Relaxed point defects in MgCdGe2P4 (I-4)

Each is one defect in a periodic cell, named by the atoms that it adds and removes. Nearby atoms may have rearranged, and its site needn't be the most stable one. Unless it was free, the lattice is the bulk crystal's, which may come from another functional.

Mg in place of one P atom (Cd6Ge12Mg7P23, charge +2, atomic moments summing to 0.5 μB), relaxed in r2SCAN:
48
Lattice="2.8798 -8.6394 -5.3624 2.8798 8.6394 -5.3624 8.6394 -2.8798 5.3624" pbc="T T T"
Cd 5.69 -2.983 -8.06
Cd 5.684 2.788 -8.066
Ge 8.573 -0.074 -8.035
P 7.166 -1.373 -6.733
P 4.251 1.19 -6.65
P 4.28 -4.526 -6.61
Ge 5.87 0.025 -5.38
Mg 2.875 2.865 -5.351
Ge 5.747 -5.819 -5.34
Mg 2.857 -2.879 -5.314
Mg 8.522 -2.911 -5.282
Mg 14.336 -2.915 -5.349
Ge 11.465 -0.007 -5.299
Ge 5.708 5.752 -5.309
Mg 7.655 2.133 -4.883
P 4.504 -1.393 -4.069
P 4.469 -7.28 -4.043
P 12.744 -4.343 -3.995
P 10.225 -1.53 -4.037
P 4.521 4.243 -4.016
P 6.966 -4.395 -3.905
Cd 8.731 -5.965 -2.687
Ge 5.634 -2.871 -2.717
Ge 5.868 2.876 -2.67
Ge 11.492 2.854 -2.673
Ge 11.467 -2.951 -2.631
Cd 2.884 -0.012 -2.627
Cd 8.568 5.754 -2.614
Cd 8.797 -0.214 -2.441
P 10.024 -9.896 -1.278
P 4.259 -4.232 -1.262
P 9.999 -4.182 -1.253
P 7.089 -1.674 -1.278
P 1.397 -1.643 -1.314
P 4.372 1.63 -1.345
P 10.042 1.634 -1.305
P 7.134 4.173 -1.219
P 6.952 -7.414 -1.13
Mg 6.769 -4.852 -1.06
Mg 5.687 -0.012 0.002
Ge 8.592 2.892 0.045
Ge 8.629 -2.847 0.115
P 4.128 -1.438 1.344
P 7.397 1.318 1.304
P 9.862 -7.199 1.352
P 7.3 -4.359 1.362
P 9.902 -1.41 1.396
Ge 8.622 -0.032 2.764

Mg in place of one P atom (Cd6Ge12Mg7P23, charge +4, atomic moments summing to 0.4 μB), relaxed in r2SCAN:
48
Lattice="2.8798 -8.6394 -5.3624 2.8798 8.6394 -5.3624 8.6394 -2.8798 5.3624" pbc="T T T"
Cd 5.741 -2.948 -8.125
P 7.329 -1.351 -6.784
P 4.341 1.247 -6.779
P 4.331 -4.459 -6.673
Ge 5.605 -0.358 -5.776
Mg 2.942 2.91 -5.423
Ge 5.704 -5.735 -5.327
Mg 8.641 -2.94 -5.332
P 10.329 -1.511 -4.151
P 4.489 -7.244 -4.084
P 12.832 -4.313 -4.081
P 4.494 -1.447 -4.053
P 4.579 4.303 -4.103
P 7.038 -4.349 -4.036
Mg 5.96 0.335 -2.91
Cd 2.915 -5.736 -2.756
Ge 5.79 -8.602 -2.739
Ge 5.762 -2.965 -2.71
Ge 11.537 -2.927 -2.748
Cd 2.774 0.113 -2.695
Cd 8.629 -5.77 -2.623
Ge 5.764 3.103 -2.564
Cd 9.016 -0.16 -2.54
P 10.071 -4.068 -1.353
P 1.46 -1.584 -1.356
P 7.108 -1.525 -1.405
P 10.151 1.704 -1.368
P 10.145 -9.836 -1.336
P 7.146 -7.395 -1.282
P 4.315 -4.148 -1.315
P 4.388 1.684 -1.325
P 7.304 4.215 -1.326
Mg 11.419 -5.753 -0.06
Mg 5.932 -5.599 -0.081
Ge 8.677 -8.617 -0.036
Ge 2.914 -2.807 -0.03
Ge 8.689 -2.768 -0.022
Ge 8.668 2.879 0.009
Mg 5.762 0.066 0.159
P 9.895 -7.178 1.32
P 7.431 -4.212 1.313
P 4.16 -1.407 1.327
P 9.917 -1.292 1.265
P 7.404 1.488 1.355
Ge 8.693 -5.687 2.619
Cd 5.824 -2.774 2.674
Ge 8.661 0.068 2.681
Mg 8.632 -2.874 5.299

Mg in place of one Ge atom (Cd6Ge11Mg7P24, charge -2), relaxed in r2SCAN:
48
Lattice="2.8798 -8.6394 -5.3624 2.8798 8.6394 -5.3624 8.6394 -2.8798 5.3624" pbc="T T T"
Mg 5.747 -0.012 -10.687
Cd 5.803 -2.855 -8.067
Cd 5.716 2.847 -8.048
P 7.302 -1.277 -6.791
P 4.306 -4.487 -6.701
P 4.181 1.319 -6.743
Ge 5.757 -5.765 -5.378
Mg 8.565 -2.845 -5.396
Mg 5.747 0 -5.372
Ge 11.482 0.006 -5.372
Mg 2.885 2.872 -5.358
Ge 5.783 5.718 -5.363
Mg 2.881 -2.877 -5.347
Mg 8.655 2.82 -5.289
P 4.522 -7.233 -4.055
P 10.174 -1.432 -4.09
P 6.999 -4.307 -4.045
P 12.737 -4.268 -4.001
P 4.455 -1.574 -3.976
P 4.526 4.28 -4.043
P 7.063 1.517 -3.945
Ge 5.806 -8.709 -2.745
Cd 8.641 -5.75 -2.697
Ge 5.689 -2.948 -2.662
Ge 11.454 -2.79 -2.698
Cd 2.914 -0.051 -2.672
Ge 5.837 2.917 -2.664
Ge 11.528 2.871 -2.659
Cd 8.634 5.762 -2.677
Cd 8.64 0.044 -2.647
P 7.183 -7.388 -1.365
P 10.099 -9.892 -1.304
P 4.342 -4.236 -1.271
P 10.1 -4.137 -1.331
P 7.192 -1.679 -1.348
P 1.423 -1.636 -1.277
P 10.115 1.641 -1.258
P 4.352 1.657 -1.344
P 7.176 4.198 -1.25
Mg 5.803 0.01 -0.101
Ge 8.641 -2.897 0.001
Ge 8.643 2.92 0.013
P 4.221 -1.424 1.228
P 9.88 -7.172 1.296
P 7.392 -4.346 1.343
P 9.902 -1.44 1.341
P 7.383 1.417 1.299
Ge 8.643 -0.005 2.677

Cd in place of one P atom (Cd7Ge12Mg6P23, charge +1), relaxed in r2SCAN:
48
Lattice="2.8798 -8.6394 -5.3624 2.8798 8.6394 -5.3624 8.6394 -2.8798 5.3624" pbc="T T T"
Cd 5.684 -3.02 -8.207
Cd 5.682 2.844 -8.055
P 7.219 -1.46 -6.916
P 4.243 -4.467 -6.694
P 4.262 1.18 -6.709
Ge 5.799 -0.217 -5.626
Ge 5.667 -5.74 -5.357
Mg 2.912 2.857 -5.376
Mg 8.517 -2.809 -5.265
P 4.483 -1.461 -4.111
P 10.258 -1.451 -4.077
P 4.569 4.259 -4.107
P 4.446 -7.23 -4.048
P 6.951 -4.321 -4.027
P 12.778 -4.279 -4.046
Cd 6.77 1.339 -3.927
Ge 5.73 -8.689 -2.759
Cd 8.579 -5.782 -2.692
Ge 5.703 -2.879 -2.729
Ge 11.476 -2.899 -2.708
Cd 2.937 0.086 -2.747
Cd 8.911 -0.101 -2.459
Ge 5.802 3.138 -2.457
P 10.021 -4.125 -1.351
P 1.466 -1.565 -1.381
P 7.12 -1.569 -1.373
P 10.091 -9.869 -1.334
P 7.122 -7.445 -1.335
P 4.282 -4.144 -1.348
P 10.123 1.731 -1.283
P 4.313 1.752 -1.316
P 7.207 4.367 -1.152
Mg 5.963 -5.582 -0.193
Mg 5.721 0.086 -0.06
Ge 8.633 -8.627 -0.02
Mg 11.449 -5.733 -0.022
Ge 2.871 -2.846 -0.032
Ge 8.617 -2.814 -0.03
Ge 8.606 2.954 0.028
P 4.161 -1.392 1.243
P 9.864 -7.165 1.313
P 7.377 -4.256 1.336
P 9.875 -1.367 1.3
P 7.349 1.454 1.293
Ge 8.658 -5.703 2.654
Cd 5.732 -2.804 2.669
Ge 8.605 0.036 2.661
Mg 8.626 -2.881 5.316

Cd in place of one P atom (Cd7Ge12Mg6P23, charge +3), relaxed in r2SCAN:
48
Lattice="2.8798 -8.6394 -5.3624 2.8798 8.6394 -5.3624 8.6394 -2.8798 5.3624" pbc="T T T"
Cd 5.685 -2.975 -8.138
P 7.29 -1.393 -6.821
P 4.294 -4.489 -6.672
P 4.32 1.219 -6.739
Ge 5.626 -0.358 -5.683
Mg 2.9 2.843 -5.373
Ge 5.708 -5.746 -5.332
Mg 8.598 -2.885 -5.272
P 4.48 -7.243 -4.066
P 12.789 -4.297 -4.065
P 10.295 -1.496 -4.088
P 4.558 4.29 -4.113
P 7.008 -4.344 -4.016
P 4.49 -1.472 -4.039
Cd 6.824 1.217 -3.839
Ge 5.775 -8.636 -2.745
Cd 2.887 -5.767 -2.724
Ge 5.76 -2.922 -2.696
Ge 11.5 -2.935 -2.686
Cd 2.863 0.07 -2.729
Cd 8.619 -5.788 -2.641
Cd 8.962 -0.191 -2.439
Ge 5.623 3.217 -2.408
P 1.468 -1.594 -1.357
P 7.147 -1.597 -1.352
P 10.118 -9.876 -1.309
P 7.148 -7.436 -1.296
P 4.313 -4.153 -1.319
P 10.062 -4.132 -1.312
P 4.33 1.676 -1.322
P 10.132 1.686 -1.3
P 7.265 4.244 -1.256
Mg 5.963 -5.604 -0.131
Ge 8.661 -8.64 -0.004
Mg 11.451 -5.774 -0.003
Ge 2.918 -2.816 -0.026
Ge 8.642 -2.836 -0.003
Mg 5.767 0.048 -0.017
Ge 8.631 2.865 0.061
P 9.879 -7.194 1.34
P 4.18 -1.393 1.292
P 9.886 -1.371 1.305
P 7.357 1.43 1.343
P 7.404 -4.273 1.362
Ge 8.674 -5.729 2.666
Cd 5.787 -2.791 2.672
Ge 8.63 0.021 2.687
Mg 8.643 -2.895 5.319

Cd in place of one P atom (Cd7Ge12Mg6P23, charge -1), relaxed in r2SCAN:
48
Lattice="2.8798 -8.6394 -5.3624 2.8798 8.6394 -5.3624 8.6394 -2.8798 5.3624" pbc="T T T"
Cd 5.714 -2.984 -8.134
Ge 8.6 -0.065 -8.056
Cd 5.694 2.87 -7.938
P 7.166 -1.393 -6.798
P 4.233 -4.486 -6.674
P 4.223 1.158 -6.699
Ge 5.722 -0.119 -5.465
Mg 2.967 2.866 -5.354
Mg 2.903 8.588 -5.376
Ge 5.615 -5.766 -5.283
Mg 8.528 -2.849 -5.309
Ge 5.778 5.721 -5.335
P 4.43 -1.54 -4.063
P 10.269 -1.491 -4.117
P 4.402 -7.245 -3.959
P 6.937 -4.314 -4.019
P 12.782 -4.321 -4.048
Cd 7.059 1.413 -3.992
P 4.542 4.271 -4.032
Cd 8.638 -5.755 -2.763
Ge 5.715 -2.891 -2.665
Ge 11.49 -2.901 -2.747
Cd 2.957 0.054 -2.7
Cd 8.991 0.094 -2.684
Cd 8.587 5.753 -2.662
Ge 5.736 2.925 -2.496
P 7.249 -7.45 -1.429
P 10.041 -4.121 -1.365
P 7.205 -1.508 -1.442
P 10.133 -9.932 -1.342
P 1.518 -1.613 -1.345
P 4.392 -4.221 -1.213
P 4.231 1.715 -1.215
P 10.225 1.72 -1.223
P 7.149 4.245 -1.188
Ge 8.646 -2.777 -0.057
Mg 5.725 0.043 -0.06
Ge 8.664 -8.674 -0.044
Mg 6.053 -5.817 0.018
Mg 11.427 -5.76 -0.019
Ge 8.635 2.92 -0.006
P 9.876 -7.2 1.334
P 7.43 -4.237 1.321
P 4.149 -1.414 1.289
P 9.935 -1.378 1.302
P 7.389 1.417 1.27
Ge 8.683 -5.697 2.671
Ge 8.635 0 2.654

Cd in place of one P atom (Cd7Ge12Mg6P23, charge -3), loosely relaxed in r2SCAN:
48
Lattice="2.8798 -8.6394 -5.3624 2.8798 8.6394 -5.3624 8.6394 -2.8798 5.3624" pbc="T T T"
Cd 5.767 -3.025 -8.112
Ge 8.678 -0.057 -8.056
Cd 5.823 2.892 -7.895
P 7.204 -1.375 -6.81
P 4.152 -4.445 -6.694
P 4.266 1.202 -6.715
Ge 5.694 -0.132 -5.468
Mg 2.911 8.57 -5.373
Ge 5.568 -5.728 -5.332
Mg 8.543 -2.849 -5.304
Mg 3.021 2.746 -5.178
Mg 8.773 2.723 -5.076
P 4.264 -1.569 -4.25
P 6.878 -4.268 -4.062
P 10.324 -1.521 -4.128
P 4.441 -7.266 -3.97
P 12.805 -4.346 -4.008
P 4.635 4.277 -4.019
Cd 7.034 1.042 -3.721
Ge 5.65 -2.734 -2.792
Cd 2.895 0.04 -2.772
Cd 8.57 -5.704 -2.739
Ge 11.509 -2.914 -2.716
Cd 9.298 0.183 -2.666
Ge 11.559 2.819 -2.552
Ge 5.828 2.908 -2.535
P 7.048 -1.053 -1.941
P 10.152 -9.936 -1.35
P 9.934 -4 -1.397
P 7.219 -7.396 -1.341
P 1.555 -1.638 -1.311
P 4.172 1.783 -1.304
P 4.509 -4.15 -1.204
P 7.198 4.241 -1.187
P 10.317 1.649 -0.949
Ge 8.3 -2.674 -0.155
Mg 5.691 0.111 -0.191
Mg 11.201 -5.748 -0.121
Ge 8.698 -8.676 -0.036
Ge 2.981 -2.895 0.033
Ge 8.627 2.894 0.051
P 9.837 -1.434 1.249
P 4.266 -1.409 1.303
P 7.317 1.418 1.29
P 9.919 -7.266 1.401
P 7.556 -4.426 1.392
Cd 5.846 -2.988 2.644
Ge 8.635 -0.019 2.61

Cd in place of one P atom (Cd7Ge12Mg6P23, charge +2, atomic moments summing to 0.6 μB), relaxed in r2SCAN:
48
Lattice="2.8798 -8.6394 -5.3624 2.8798 8.6394 -5.3624 8.6394 -2.8798 5.3624" pbc="T T T"
Cd 5.69 -3.008 -8.165
Cd 5.735 2.849 -8.058
P 7.264 -1.445 -6.871
P 4.28 -4.489 -6.674
P 4.301 1.19 -6.715
Ge 5.73 -0.291 -5.637
Mg 2.919 2.842 -5.366
Ge 5.7 -5.75 -5.332
Mg 8.567 -2.859 -5.267
P 12.794 -4.298 -4.052
P 4.489 -1.485 -4.074
P 10.288 -1.489 -4.077
P 4.575 4.271 -4.101
P 4.476 -7.243 -4.044
P 6.991 -4.338 -4.011
Cd 6.789 1.247 -3.856
Ge 5.763 -8.671 -2.739
Cd 8.607 -5.793 -2.655
Ge 5.738 -2.905 -2.704
Ge 11.503 -2.93 -2.688
Cd 2.913 0.064 -2.728
Cd 8.951 -0.163 -2.443
Ge 5.726 3.155 -2.438
P 1.474 -1.584 -1.358
P 7.143 -1.593 -1.352
P 10.117 -9.879 -1.315
P 7.142 -7.446 -1.302
P 4.309 -4.158 -1.326
P 10.052 -4.137 -1.323
P 4.329 1.704 -1.306
P 10.136 1.696 -1.286
P 7.245 4.295 -1.196
Mg 5.975 -5.595 -0.15
Ge 8.655 -8.645 -0.005
Mg 11.455 -5.769 -0.005
Ge 2.904 -2.839 -0.024
Ge 8.644 -2.833 -0.004
Mg 5.753 0.057 -0.028
Ge 8.627 2.897 0.051
P 9.878 -7.194 1.336
P 4.178 -1.402 1.277
P 9.896 -1.378 1.313
P 7.362 1.433 1.328
P 7.404 -4.271 1.363
Ge 8.68 -5.726 2.671
Cd 5.769 -2.805 2.681
Ge 8.629 0.02 2.681
Mg 8.646 -2.891 5.33

Cd in place of one P atom (Cd7Ge12Mg6P23, charge -2, atomic moments summing to 0.4 μB), relaxed in r2SCAN:
48
Lattice="2.8798 -8.6394 -5.3624 2.8798 8.6394 -5.3624 8.6394 -2.8798 5.3624" pbc="T T T"
Cd 5.71 -2.966 -8.11
Ge 8.614 -0.066 -8.055
Cd 5.721 2.867 -7.918
P 7.17 -1.377 -6.785
P 4.214 -4.482 -6.678
P 4.239 1.162 -6.695
Ge 5.741 -0.095 -5.433
Mg 2.913 8.581 -5.379
Ge 5.62 -5.764 -5.304
Mg 8.532 -2.837 -5.299
Mg 2.979 2.851 -5.33
Ge 5.795 5.721 -5.334
P 12.789 -4.328 -4.053
P 4.403 -1.529 -4.107
P 10.279 -1.495 -4.103
P 4.415 -7.25 -3.966
P 6.921 -4.294 -4.027
Cd 7.1 1.407 -3.981
P 4.525 4.313 -4.023
Cd 8.612 -5.746 -2.762
Ge 11.505 -2.898 -2.748
Ge 5.699 -2.844 -2.683
Cd 2.943 0.051 -2.711
Cd 8.952 0.063 -2.677
Cd 8.602 5.73 -2.673
Ge 5.762 2.945 -2.554
P 7.216 -1.493 -1.452
P 7.237 -7.438 -1.406
P 10.038 -4.117 -1.385
P 10.136 -9.937 -1.343
P 1.523 -1.628 -1.338
P 4.241 1.739 -1.255
P 4.416 -4.205 -1.226
P 10.209 1.664 -1.184
P 7.145 4.245 -1.187
Ge 8.611 -2.806 -0.056
Mg 5.735 0.063 -0.105
Ge 8.664 -8.679 -0.037
Mg 6.005 -5.797 0.038
Mg 11.392 -5.76 -0.028
Ge 8.636 2.91 -0.009
P 4.178 -1.404 1.282
P 9.919 -1.388 1.288
P 7.374 1.423 1.275
P 9.883 -7.219 1.351
P 7.454 -4.286 1.353
Ge 8.631 -0.006 2.642
Ge 8.67 -5.746 2.714

Cd in place of one P atom (Cd7Ge12Mg6P23, charge -4, atomic moments summing to 0.4 μB), loosely relaxed in r2SCAN:
48
Lattice="2.8798 -8.6394 -5.3624 2.8798 8.6394 -5.3624 8.6394 -2.8798 5.3624" pbc="T T T"
Cd 5.749 -3.022 -8.116
Ge 8.666 -0.065 -8.075
Cd 5.789 2.903 -7.897
P 7.2 -1.381 -6.819
P 4.164 -4.462 -6.694
P 4.243 1.213 -6.727
Ge 5.693 -0.116 -5.491
Mg 2.922 8.551 -5.37
Ge 5.577 -5.731 -5.322
Mg 8.53 -2.822 -5.283
Mg 3.015 2.761 -5.203
Mg 8.772 2.701 -5.055
P 4.285 -1.566 -4.279
P 6.867 -4.25 -4.052
P 10.324 -1.49 -4.13
P 4.424 -7.257 -3.974
P 12.792 -4.344 -4.018
P 4.616 4.274 -4.006
Cd 7.029 1.044 -3.716
Ge 5.628 -2.718 -2.757
Cd 2.923 0.047 -2.799
Cd 8.532 -5.702 -2.717
Ge 11.494 -2.909 -2.73
Cd 9.338 0.264 -2.672
Cd 8.718 5.621 -2.727
Ge 11.611 2.828 -2.532
Ge 5.823 2.914 -2.529
P 7.087 -1.034 -1.964
P 10.162 -9.984 -1.367
P 9.927 -4.003 -1.394
P 7.194 -7.42 -1.343
P 1.602 -1.608 -1.301
P 4.185 1.77 -1.287
P 4.496 -4.224 -1.167
P 7.167 4.261 -1.172
P 10.357 1.712 -0.917
Mg 5.713 0.083 -0.2
Ge 8.724 -8.682 -0.073
Mg 11.218 -5.749 -0.141
Ge 8.299 -2.675 -0.149
Ge 2.985 -2.924 0.035
Ge 8.588 2.878 0.061
P 9.847 -1.427 1.243
P 4.269 -1.419 1.288
P 7.28 1.396 1.334
P 9.922 -7.259 1.364
P 7.571 -4.448 1.4
Ge 8.631 -0.035 2.615

Cd in place of one Ge atom (Cd7Ge11Mg6P24, charge -2), relaxed in r2SCAN:
48
Lattice="2.8798 -8.6394 -5.3624 2.8798 8.6394 -5.3624 8.6394 -2.8798 5.3624" pbc="T T T"
Mg 5.759 -0.007 -10.701
Cd 5.822 -2.962 -8.068
Ge 8.642 -0.047 -8.032
Cd 5.708 2.896 -7.956
P 4.309 -4.514 -6.658
P 7.265 -1.362 -6.693
P 4.313 1.203 -6.63
Ge 5.849 -0.068 -5.387
Ge 5.698 -5.847 -5.311
Mg 8.692 -2.899 -5.285
P 7.102 1.362 -4.167
P 4.426 4.351 -4.217
P 4.508 -1.458 -4.057
P 6.975 -4.322 -4.038
P 12.845 -4.321 -3.96
P 10.308 -1.44 -3.997
P 4.428 -7.235 -3.931
Cd 8.654 -5.762 -2.733
Ge 5.738 -2.886 -2.684
Ge 11.559 -2.888 -2.675
Cd 2.897 0.048 -2.71
Cd 8.619 0.004 -2.725
Cd 5.764 2.885 -2.674
Cd 8.638 5.75 -2.638
P 7.223 -7.402 -1.355
P 1.391 -1.549 -1.409
P 10.058 1.647 -1.365
P 10.133 -9.89 -1.324
P 4.313 -4.099 -1.3
P 10.089 -4.132 -1.336
P 7.168 -1.605 -1.331
P 4.231 1.545 -1.196
P 7.278 4.225 -1.188
Mg 5.749 -5.798 -0.056
Mg 11.5 0.036 -0.086
Ge 8.663 -8.643 -0.003
Mg 11.522 -5.75 -0.011
Ge 8.626 -2.861 -0.018
Ge 2.79 -2.828 -0.043
Mg 5.718 0.002 0.029
Ge 8.69 2.948 0.021
P 9.903 -7.164 1.326
P 7.354 -4.329 1.277
P 4.122 -1.456 1.326
P 9.902 -1.392 1.281
P 7.415 1.431 1.292
Ge 8.608 -5.74 2.657
Ge 8.657 0.019 2.671

Cd in place of one Ge atom (Cd7Ge11Mg6P24, charge -1, atomic moments summing to 0.5 μB), relaxed in r2SCAN:
48
Lattice="2.8798 -8.6394 -5.3624 2.8798 8.6394 -5.3624 8.6394 -2.8798 5.3624" pbc="T T T"
Mg 5.761 -0.005 -10.692
Cd 5.84 -2.983 -8.036
Ge 8.639 -0.045 -8.028
Cd 5.708 2.901 -7.974
P 4.317 -4.52 -6.652
P 7.274 -1.357 -6.677
P 4.309 1.211 -6.656
Ge 5.816 -0.069 -5.407
Ge 5.7 -5.847 -5.293
Mg 8.689 -2.915 -5.279
P 4.432 4.331 -4.259
P 7.084 1.403 -4.22
P 4.502 -1.449 -4.058
P 6.981 -4.328 -4.032
P 10.296 -1.442 -3.998
P 4.431 -7.238 -3.929
P 12.858 -4.33 -3.949
Cd 8.653 -5.764 -2.719
Ge 5.747 -2.872 -2.698
Ge 11.549 -2.899 -2.67
Cd 2.882 0.035 -2.702
Cd 8.599 0.026 -2.716
Cd 5.769 2.888 -2.623
P 7.222 -7.409 -1.353
P 1.383 -1.56 -1.393
P 10.054 1.653 -1.359
P 10.131 -9.893 -1.312
P 4.32 -4.095 -1.331
P 10.088 -4.135 -1.33
P 7.166 -1.598 -1.334
P 4.216 1.544 -1.206
P 7.31 4.237 -1.201
Mg 5.771 -5.762 -0.091
Ge 2.828 -2.824 -0.06
Mg 11.474 -0.012 -0.096
Ge 8.658 -8.644 0
Mg 11.522 -5.752 -0.008
Ge 8.628 -2.861 -0.02
Mg 5.72 0.004 0.027
Ge 8.691 2.942 0.048
P 9.896 -7.167 1.325
P 7.354 -4.323 1.274
P 4.124 -1.453 1.329
P 9.889 -1.399 1.297
P 7.412 1.428 1.299
Ge 8.61 -5.739 2.654
Cd 5.782 -2.872 2.711
Ge 8.65 0.018 2.688

Ge in place of one Mg atom (Cd6Ge13Mg5P24, charge +2), loosely relaxed in r2SCAN:
48
Lattice="2.8798 -8.6394 -5.3624 2.8798 8.6394 -5.3624 8.6394 -2.8798 5.3624" pbc="T T T"
Cd 5.803 -2.895 -8.001
Ge 8.608 -0.079 -8.02
Cd 5.704 2.912 -8.026
P 4.289 -4.521 -6.699
P 4.324 1.268 -6.661
P 7.215 -1.296 -6.615
Ge 5.73 -5.791 -5.412
Mg 2.899 2.899 -5.375
Ge 2.88 8.63 -5.364
Mg 8.603 -2.958 -5.293
Ge 5.755 -0.002 -5.339
Ge 11.501 -0.025 -5.321
Ge 5.739 5.792 -5.305
P 4.384 -7.285 -4.061
P 12.891 -4.248 -4.064
P 4.48 -1.472 -4.052
P 6.939 -4.389 -3.992
P 10.252 -1.481 -4.036
P 7.026 1.466 -4.049
P 4.496 4.308 -4.026
Cd 8.654 -5.772 -2.69
Ge 5.726 -2.878 -2.684
Ge 11.556 -2.826 -2.679
Cd 2.914 0.041 -2.719
Cd 8.625 0.001 -2.694
Ge 5.773 2.878 -2.687
Cd 8.627 5.708 -2.711
P 7.203 -7.42 -1.358
P 10.133 -4.15 -1.372
P 10.16 -9.997 -1.293
P 4.27 -4.089 -1.325
P 7.18 -1.628 -1.343
P 1.362 -1.51 -1.308
P 4.352 1.615 -1.319
P 10.116 1.618 -1.349
P 7.181 4.139 -1.304
Mg 5.74 -5.763 -0.054
Ge 8.664 -2.877 -0.061
Ge 8.685 2.882 -0.055
Mg 11.514 -5.766 -0.023
Mg 5.805 0.025 -0.002
P 7.371 -4.321 1.246
P 9.885 -7.153 1.317
P 4.157 -1.398 1.33
P 9.928 -1.437 1.27
P 7.442 1.446 1.335
Ge 8.573 -5.724 2.642
Ge 8.704 -0.041 2.643

Ge in place of one Cd atom (Cd5Ge13Mg6P24, charge +2), relaxed in r2SCAN:
48
Lattice="2.8798 -8.6394 -5.3624 2.8798 8.6394 -5.3624 8.6394 -2.8798 5.3624" pbc="T T T"
Cd 5.755 -2.854 -8.04
Ge 8.64 0.003 -7.977
P 4.396 1.371 -6.756
P 4.285 -4.481 -6.712
P 7.219 -1.255 -6.657
Ge 5.727 -5.699 -5.376
Mg 2.903 -2.862 -5.396
Mg 8.652 -2.893 -5.366
Ge 5.813 0.039 -5.354
Mg 8.647 2.831 -5.346
Ge 5.695 5.729 -5.337
P 12.792 -4.299 -4.06
P 4.483 -1.419 -4.081
P 10.253 -1.442 -4.05
P 4.414 -7.131 -3.967
P 7.016 -4.307 -4.043
P 7.011 1.474 -3.988
P 4.466 4.285 -4.01
Ge 5.73 -2.892 -2.754
Ge 11.547 -2.85 -2.752
Ge 2.895 -5.764 -2.679
Cd 8.694 -5.735 -2.699
Cd 2.87 0.005 -2.688
Cd 8.596 -0.039 -2.653
Ge 11.538 2.841 -2.641
Ge 5.723 2.879 -2.639
P 10.124 -9.933 -1.366
P 4.247 -4.234 -1.384
P 7.245 -7.367 -1.308
P 10.154 -4.086 -1.329
P 7.106 -1.685 -1.295
P 1.436 -1.634 -1.319
P 4.286 1.609 -1.283
P 10.082 1.601 -1.323
P 7.185 4.137 -1.327
Ge 8.683 -8.707 -0.022
Ge 8.647 -2.892 -0.015
Mg 5.739 0.002 0.008
Mg 11.5 0.02 0.011
Ge 8.636 2.88 -0.011
Mg 11.511 5.746 -0.018
P 7.433 -4.404 1.289
P 4.099 -1.41 1.311
P 9.898 -1.436 1.303
P 7.384 1.416 1.297
P 10.023 -7.282 1.382
Cd 5.766 -2.912 2.649
Ge 8.648 0 2.647
